Relaxed surfaces of Nb2Co3Ga (P63/mmc)

Miller indices refer to the conventional cell with roughly a = 4.8 Å, c = 8.2 Å. A slab's termination, or an adsorbate's site, needn't be the most stable one. Unless it was free, the lattice is the bulk crystal's, which may come from another functional.

A (0001) slab (12 Co, 4 Ga and 8 Nb atoms), relaxed in RPBE with the first 12 atoms held:
24
Lattice="4.9378 0 0 -2.4689 4.2762 0 0 0 28.7402" pbc="T T F"
Co 0 1.477 11.247
Co -1.19 3.538 11.247
Co 1.19 3.538 11.247
Nb 2.469 1.425 12.716
Ga 0 0 13.176
Nb 0 2.851 13.636
Co 1.279 0.739 15.104
Co 3.658 0.739 15.104
Co 2.469 2.799 15.104
Nb 0 2.851 16.573
Ga 0 0 17.033
Nb 2.469 1.425 17.493
Co 1.278 0.738 7.526
Co 3.66 0.738 7.526
Co 2.469 2.801 7.526
Nb 0 2.851 8.636
Ga 0 0 9.373
Nb 2.469 1.425 9.794
Co 0 1.445 19.051
Co -1.217 3.554 19.051
Co 1.217 3.554 19.051
Nb 2.469 1.425 20.249
Nb 0 2.851 21.081
Ga 0 0 21.231

A (0001) slab (12 Co, 4 Ga and 8 Nb atoms), relaxed in RPBE with the first 12 atoms held:
24
Lattice="4.9378 0 0 -2.4689 4.2762 0 0 0 28.7402" pbc="T T F"
Co 1.278 0.738 6.276
Co 3.66 0.738 6.276
Co 2.469 2.801 6.276
Nb 0 2.851 7.386
Ga 0 0 8.123
Nb 2.469 1.425 8.544
Co 0 1.477 9.997
Co -1.19 3.538 9.997
Co 1.19 3.538 9.997
Nb 2.469 1.425 11.466
Ga 0 0 11.926
Nb 0 2.851 12.386
Co 1.271 0.734 13.861
Co 3.667 0.734 13.861
Co 2.469 2.809 13.861
Nb 0 2.851 15.331
Ga 0 0 15.819
Nb 2.469 1.425 16.162
Co 0 1.447 17.816
Co -1.216 3.553 17.816
Co 1.216 3.553 17.816
Nb 2.469 1.425 18.968
Nb 0 2.851 19.842
Ga 0 0 19.982

A (0001) slab (12 Co, 4 Ga and 8 Nb atoms), relaxed in RPBE with the first 12 atoms held:
24
Lattice="4.9378 0 0 -2.4689 4.2762 0 0 0 28.7402" pbc="T T F"
Ga 0 0 6.26
Nb 0 2.851 6.409
Nb 2.469 1.425 7.241
Co 0 1.445 8.439
Co -1.217 3.554 8.439
Co 1.217 3.554 8.439
Nb 2.469 1.425 9.997
Ga 0 0 10.457
Nb 0 2.851 10.917
Co 1.279 0.739 12.386
Co 3.658 0.739 12.386
Co 2.469 2.799 12.386
Nb 0 2.851 13.83
Ga 0 0 14.322
Nb 2.469 1.425 14.756
Co 0 1.493 16.23
Co -1.176 3.53 16.23
Co 1.176 3.53 16.23
Nb 2.469 1.425 17.681
Ga 0 0 18.094
Nb 0 2.851 18.844
Co 1.277 0.737 19.945
Co 3.661 0.737 19.945
Co 2.469 2.802 19.945

A (0001) slab with CO2H added as an adsorbate (1 C, 36 Co, 12 Ga, 1 H, 24 Nb and 2 O atoms), relaxed in RPBE with the first 36 atoms held:
76
Lattice="0 8.5525 0 -7.4066 4.2762 0 0 0 28.7402" pbc="T T F"
Ga 0 0 6.26
Ga -2.469 4.276 6.26
Ga -4.938 8.552 6.26
Nb -4.938 2.851 6.409
Nb 0 2.851 6.409
Nb -2.469 7.127 6.409
Nb -2.469 1.425 7.241
Nb -4.938 5.702 7.241
Nb 0 5.702 7.241
Co 0 1.445 8.439
Co -6.155 3.554 8.439
Co -3.72 3.554 8.439
Co -1.217 3.554 8.439
Co -2.469 5.721 8.439
Co -6.189 7.83 8.439
Co -3.686 7.83 8.439
Co -1.251 7.83 8.439
Co -4.938 9.998 8.439
Nb -2.469 1.425 9.997
Nb -4.938 5.702 9.997
Nb 0 5.702 9.997
Ga 0 0 10.457
Ga -2.469 4.276 10.457
Ga -4.938 8.552 10.457
Nb -4.938 2.851 10.917
Nb 0 2.851 10.917
Nb -2.469 7.127 10.917
Co -1.279 0.739 12.386
Co -2.469 2.799 12.386
Co -6.127 5.015 12.386
Co -3.748 5.015 12.386
Co -1.19 5.015 12.386
Co -4.938 7.075 12.386
Co 0 7.075 12.386
Co -6.217 9.291 12.386
Co -3.658 9.291 12.386
Nb -4.936 2.862 13.822
Nb -7.404 7.108 13.826
Nb -2.474 7.138 13.81
Ga -2.464 4.275 14.313
Ga -4.941 8.554 14.316
Ga 0.001 8.551 14.358
Nb -0.005 5.698 14.703
Nb -2.469 9.976 14.745
Nb -4.934 5.703 14.758
Co -3.785 3.529 16.191
Co -1.178 3.521 16.217
Co -2.475 5.778 16.203
Co -6.241 7.792 16.209
Co -3.632 7.805 16.2
Co -4.949 10.052 16.211
Co -0.009 1.468 16.328
Co -1.277 7.806 16.318
Co -6.145 12.084 16.332
Nb -0.018 5.693 17.6
Nb -4.966 5.692 17.679
Nb -2.475 9.972 17.66
Ga -2.493 4.277 18.039
Ga -4.935 8.543 18.041
Ga -0.022 8.556 18.262
Nb -0.021 2.864 18.815
Nb -4.959 11.399 18.842
Nb -2.48 7.13 18.863
Co -2.477 2.808 19.877
Co -3.755 5.009 19.883
Co -1.199 5.067 19.854
Co -4.968 7.072 19.882
Co -6.226 9.286 19.862
Co -3.648 9.289 19.878
Co -7.362 11.304 20.147
Co -6.078 4.966 20.156
Co -1.32 9.297 20.175
C -7.048 12.417 21.633
O -0.089 0.831 21.7
H -6.29 11.037 22.674
O -6.646 11.932 22.836

A (0001) slab with CO2H added as an adsorbate (1 C, 36 Co, 12 Ga, 1 H, 24 Nb and 2 O atoms), relaxed in RPBE with the first 36 atoms held:
76
Lattice="0 8.5525 0 -7.4066 4.2762 0 0 0 28.7402" pbc="T T F"
Co -1.278 0.738 6.276
Co -2.469 2.801 6.276
Co -6.129 5.014 6.276
Co -3.747 5.014 6.276
Co -1.191 5.014 6.276
Co -4.938 7.077 6.276
Co 0 7.077 6.276
Co -6.215 9.29 6.276
Co -3.66 9.29 6.276
Nb -4.938 2.851 7.386
Nb 0 2.851 7.386
Nb -2.469 7.127 7.386
Ga 0 0 8.123
Ga -2.469 4.276 8.123
Ga -4.938 8.552 8.123
Nb -2.469 1.425 8.544
Nb -4.938 5.702 8.544
Nb 0 5.702 8.544
Co 0 1.477 9.997
Co -6.127 3.538 9.997
Co -3.748 3.538 9.997
Co -1.19 3.538 9.997
Co -2.469 5.754 9.997
Co -6.217 7.814 9.997
Co -3.658 7.814 9.997
Co -1.279 7.814 9.997
Co -4.938 10.03 9.997
Nb -2.469 1.425 11.466
Nb -4.938 5.702 11.466
Nb 0 5.702 11.466
Ga 0 0 11.926
Ga -2.469 4.276 11.926
Ga -4.938 8.552 11.926
Nb -4.938 2.851 12.386
Nb 0 2.851 12.386
Nb -2.469 7.127 12.386
Co -2.469 2.806 13.849
Co -4.938 7.082 13.849
Co -6.134 5.01 13.857
Co -3.738 5.011 13.86
Co -1.193 5.014 13.861
Co 0 7.083 13.873
Co -6.214 9.29 13.861
Co -3.668 9.287 13.86
Co -1.272 9.286 13.857
Nb 0 2.864 15.339
Nb -2.451 7.114 15.313
Nb -4.956 11.39 15.313
Ga 0 0.016 15.814
Ga -2.453 4.262 15.804
Ga -4.953 8.538 15.804
Nb -4.922 5.694 16.162
Nb -2.485 9.97 16.162
Nb 0 5.703 16.256
Co -3.747 3.564 17.748
Co -3.66 7.841 17.748
Co 0 1.452 17.803
Co -1.203 3.566 17.822
Co -2.461 5.739 17.763
Co -6.203 7.842 17.822
Co -1.233 7.816 17.809
Co -4.946 10.015 17.763
Co -6.174 12.092 17.809
Nb -2.408 1.476 18.941
Nb -4.999 5.752 18.941
Nb 0 5.652 19.205
Nb -4.922 2.872 19.786
Nb -2.484 7.149 19.786
Ga -2.573 4.306 19.879
Ga -4.834 8.583 19.879
Ga 0 0.046 19.953
Nb 0 2.933 19.989
C 0 4.902 21.471
H 0 6.731 21.906
O 0 3.725 21.98
O 0 5.879 22.409

A (0001) slab with CO2H added as an adsorbate (1 C, 36 Co, 12 Ga, 1 H, 24 Nb and 2 O atoms), relaxed in RPBE with the first 36 atoms held:
76
Lattice="0 8.5525 0 -7.4066 4.2762 0 0 0 28.7402" pbc="T T F"
Ga 0 0 6.26
Ga -2.469 4.276 6.26
Ga -4.938 8.552 6.26
Nb -4.938 2.851 6.409
Nb 0 2.851 6.409
Nb -2.469 7.127 6.409
Nb -2.469 1.425 7.241
Nb -4.938 5.702 7.241
Nb 0 5.702 7.241
Co 0 1.445 8.439
Co -6.155 3.554 8.439
Co -3.72 3.554 8.439
Co -1.217 3.554 8.439
Co -2.469 5.721 8.439
Co -6.189 7.83 8.439
Co -3.686 7.83 8.439
Co -1.251 7.83 8.439
Co -4.938 9.998 8.439
Nb -2.469 1.425 9.997
Nb -4.938 5.702 9.997
Nb 0 5.702 9.997
Ga 0 0 10.457
Ga -2.469 4.276 10.457
Ga -4.938 8.552 10.457
Nb -4.938 2.851 10.917
Nb 0 2.851 10.917
Nb -2.469 7.127 10.917
Co -1.279 0.739 12.386
Co -2.469 2.799 12.386
Co -6.127 5.015 12.386
Co -3.748 5.015 12.386
Co -1.19 5.015 12.386
Co -4.938 7.075 12.386
Co 0 7.075 12.386
Co -6.217 9.291 12.386
Co -3.658 9.291 12.386
Nb -4.899 2.83 13.805
Nb -0.039 2.83 13.805
Nb -2.469 7.177 13.8
Ga -7.385 4.264 14.324
Ga -2.469 4.305 14.323
Ga -4.959 8.54 14.324
Nb -4.934 5.702 14.718
Nb -0.004 5.702 14.718
Nb -2.469 1.429 14.888
Co -3.769 3.52 16.199
Co -1.169 3.52 16.199
Co -7.4 5.773 16.21
Co -3.637 7.816 16.213
Co -1.301 7.816 16.213
Co -4.945 10.049 16.21
Co -6.118 3.535 16.281
Co -2.469 5.776 16.27
Co -6.226 7.811 16.281
Nb -4.945 5.704 17.628
Nb -7.4 9.98 17.628
Nb -2.469 9.972 17.825
Ga -2.469 4.233 18.067
Ga -4.882 8.576 18.101
Ga -0.055 8.576 18.101
Nb -2.469 7.043 18.827
Nb -7.374 7.136 18.837
Nb -4.971 11.412 18.837
Co -6.124 5.01 19.906
Co -3.759 4.987 19.911
Co -1.178 4.987 19.911
Co -4.939 7.056 19.912
Co -6.22 9.286 19.906
Co -7.405 11.332 19.912
Co -1.208 0.752 20.066
Co -2.469 2.888 20.079
Co -3.73 9.304 20.066
C -2.469 1.792 21.596
O -2.469 9.021 21.614
H -2.469 3.305 22.727
O -2.469 2.334 22.839

A (0001) slab with CO2H added as an adsorbate (1 C, 36 Co, 12 Ga, 1 H, 24 Nb and 2 O atoms), relaxed in RPBE with the first 36 atoms held:
76
Lattice="0 8.5525 0 -7.4066 4.2762 0 0 0 28.7402" pbc="T T F"
Co -1.278 0.738 6.276
Co -2.469 2.801 6.276
Co -6.129 5.014 6.276
Co -3.747 5.014 6.276
Co -1.191 5.014 6.276
Co -4.938 7.077 6.276
Co 0 7.077 6.276
Co -6.215 9.29 6.276
Co -3.66 9.29 6.276
Nb -4.938 2.851 7.386
Nb 0 2.851 7.386
Nb -2.469 7.127 7.386
Ga 0 0 8.123
Ga -2.469 4.276 8.123
Ga -4.938 8.552 8.123
Nb -2.469 1.425 8.544
Nb -4.938 5.702 8.544
Nb 0 5.702 8.544
Co 0 1.477 9.997
Co -6.127 3.538 9.997
Co -3.748 3.538 9.997
Co -1.19 3.538 9.997
Co -2.469 5.754 9.997
Co -6.217 7.814 9.997
Co -3.658 7.814 9.997
Co -1.279 7.814 9.997
Co -4.938 10.03 9.997
Nb -2.469 1.425 11.466
Nb -4.938 5.702 11.466
Nb 0 5.702 11.466
Ga 0 0 11.926
Ga -2.469 4.276 11.926
Ga -4.938 8.552 11.926
Nb -4.938 2.851 12.386
Nb 0 2.851 12.386
Nb -2.469 7.127 12.386
Co -2.47 2.806 13.856
Co -6.134 5.011 13.858
Co -3.742 5.008 13.866
Co -1.201 5.008 13.865
Co -4.94 7.082 13.864
Co -0.002 7.084 13.858
Co -6.213 9.288 13.852
Co -3.669 9.285 13.86
Co -1.272 9.285 13.86
Nb -4.938 2.853 15.331
Nb -0.004 2.851 15.327
Nb -2.48 7.118 15.304
Ga -7.392 4.281 15.813
Ga -2.475 4.258 15.82
Ga -4.953 8.559 15.81
Nb -4.947 5.707 16.19
Nb -0.012 5.709 16.175
Nb -2.463 9.964 16.171
Co -1.289 7.807 17.718
Co -6.13 3.569 17.825
Co -1.205 3.554 17.802
Co -7.384 5.737 17.812
Co -2.497 5.716 17.793
Co -6.178 7.817 17.832
Co -3.704 7.81 17.787
Co -4.925 10.018 17.762
Co -3.73 3.58 17.852
Nb -2.485 1.492 18.958
Nb -7.35 9.964 18.952
Nb -4.903 5.683 19.115
Nb -2.47 7.13 19.778
Ga -0.143 8.479 19.812
Nb -7.327 7.096 19.877
Ga -4.884 8.687 19.918
Nb -4.922 2.923 19.977
Ga -2.364 4.277 19.959
O -5.676 5.939 21.353
O -5.2 3.818 21.988
C -5.566 5.003 22.233
H -5.812 5.271 23.275

A (0001) slab with CO2H added as an adsorbate (1 C, 36 Co, 12 Ga, 1 H, 24 Nb and 2 O atoms), relaxed in RPBE with the first 36 atoms held:
76
Lattice="0 8.5525 0 -7.4066 4.2762 0 0 0 28.7402" pbc="T T F"
Co -1.278 0.738 6.276
Co -2.469 2.801 6.276
Co -6.129 5.014 6.276
Co -3.747 5.014 6.276
Co -1.191 5.014 6.276
Co -4.938 7.077 6.276
Co 0 7.077 6.276
Co -6.215 9.29 6.276
Co -3.66 9.29 6.276
Nb -4.938 2.851 7.386
Nb 0 2.851 7.386
Nb -2.469 7.127 7.386
Ga 0 0 8.123
Ga -2.469 4.276 8.123
Ga -4.938 8.552 8.123
Nb -2.469 1.425 8.544
Nb -4.938 5.702 8.544
Nb 0 5.702 8.544
Co 0 1.477 9.997
Co -6.127 3.538 9.997
Co -3.748 3.538 9.997
Co -1.19 3.538 9.997
Co -2.469 5.754 9.997
Co -6.217 7.814 9.997
Co -3.658 7.814 9.997
Co -1.279 7.814 9.997
Co -4.938 10.03 9.997
Nb -2.469 1.425 11.466
Nb -4.938 5.702 11.466
Nb 0 5.702 11.466
Ga 0 0 11.926
Ga -2.469 4.276 11.926
Ga -4.938 8.552 11.926
Nb -4.938 2.851 12.386
Nb 0 2.851 12.386
Nb -2.469 7.127 12.386
Co -4.936 7.079 13.849
Co -2.465 2.809 13.866
Co -6.138 5.004 13.863
Co -3.736 5.003 13.864
Co -1.195 5.008 13.858
Co 0 7.085 13.866
Co -6.206 9.284 13.866
Co -3.668 9.285 13.865
Co -1.273 9.283 13.859
Nb -0.009 2.845 15.332
Nb -4.936 2.851 15.302
Nb -2.457 7.121 15.333
Ga -2.446 4.285 15.826
Ga -4.936 8.518 15.819
Ga -0.019 8.561 15.826
Nb -4.936 5.697 16.14
Nb -7.381 9.974 16.172
Nb -2.491 9.974 16.172
Co -4.935 10.031 17.712
Co -1.2 3.54 17.812
Co -6.159 3.555 17.781
Co -3.712 3.555 17.781
Co -6.193 7.806 17.834
Co -3.678 7.805 17.833
Co -1.264 7.816 17.812
Co 0 1.44 17.856
Co -2.464 5.716 17.856
Nb -4.935 5.67 18.892
Nb -2.391 1.397 18.971
Nb -0.073 5.674 18.972
Nb -4.935 2.87 19.76
Ga -4.935 8.729 19.807
Ga -2.404 4.18 19.964
Nb -7.272 7.075 19.993
Nb -2.599 7.074 19.993
Ga -0.059 8.457 19.964
O -6.076 6.844 21.86
O -3.79 6.843 21.861
C -4.933 6.816 22.424
H -4.934 6.766 23.529

A (0001) slab with CO2H added as an adsorbate (1 C, 36 Co, 12 Ga, 1 H, 24 Nb and 2 O atoms), relaxed in RPBE with the first 36 atoms held:
76
Lattice="0 8.5525 0 -7.4066 4.2762 0 0 0 28.7402" pbc="T T F"
Co -1.278 0.738 6.276
Co -2.469 2.801 6.276
Co -6.129 5.014 6.276
Co -3.747 5.014 6.276
Co -1.191 5.014 6.276
Co -4.938 7.077 6.276
Co 0 7.077 6.276
Co -6.215 9.29 6.276
Co -3.66 9.29 6.276
Nb -4.938 2.851 7.386
Nb 0 2.851 7.386
Nb -2.469 7.127 7.386
Ga 0 0 8.123
Ga -2.469 4.276 8.123
Ga -4.938 8.552 8.123
Nb -2.469 1.425 8.544
Nb -4.938 5.702 8.544
Nb 0 5.702 8.544
Co 0 1.477 9.997
Co -6.127 3.538 9.997
Co -3.748 3.538 9.997
Co -1.19 3.538 9.997
Co -2.469 5.754 9.997
Co -6.217 7.814 9.997
Co -3.658 7.814 9.997
Co -1.279 7.814 9.997
Co -4.938 10.03 9.997
Nb -2.469 1.425 11.466
Nb -4.938 5.702 11.466
Nb 0 5.702 11.466
Ga 0 0 11.926
Ga -2.469 4.276 11.926
Ga -4.938 8.552 11.926
Nb -4.938 2.851 12.386
Nb 0 2.851 12.386
Nb -2.469 7.127 12.386
Co -2.47 2.807 13.858
Co -6.133 5.008 13.858
Co -3.735 5.008 13.869
Co -1.197 5.011 13.858
Co -4.935 7.083 13.858
Co -6.207 9.287 13.86
Co -3.668 9.283 13.867
Co -1.271 9.284 13.86
Co -7.405 11.364 13.868
Nb -4.935 2.85 15.317
Nb -7.403 7.125 15.338
Nb -2.467 7.125 15.316
Ga -7.404 4.296 15.821
Ga -2.447 4.263 15.821
Ga -4.954 8.541 15.82
Nb -4.919 5.691 16.164
Nb -7.405 9.997 16.164
Nb -2.484 9.966 16.164
Co -1.208 3.548 17.83
Co -3.728 3.558 17.794
Co -7.405 5.728 17.823
Co -2.477 5.726 17.791
Co -6.195 7.825 17.819
Co -3.676 7.835 17.795
Co -1.25 7.818 17.794
Co -4.927 10.002 17.795
Co -6.154 12.093 17.796
Nb -2.379 1.479 18.949
Nb -0.002 5.595 18.953
Nb -5.024 5.751 18.952
Nb -2.469 7.128 19.786
Nb -4.938 11.401 19.789
Ga 0.001 8.526 19.943
Ga -4.918 8.561 19.943
Ga -2.498 4.295 19.953
Nb -0.014 2.855 20.135
O -0.149 2.909 22.125
C -0.835 3.22 23.233
O -1.953 3.701 23.263
H -0.256 2.983 24.15
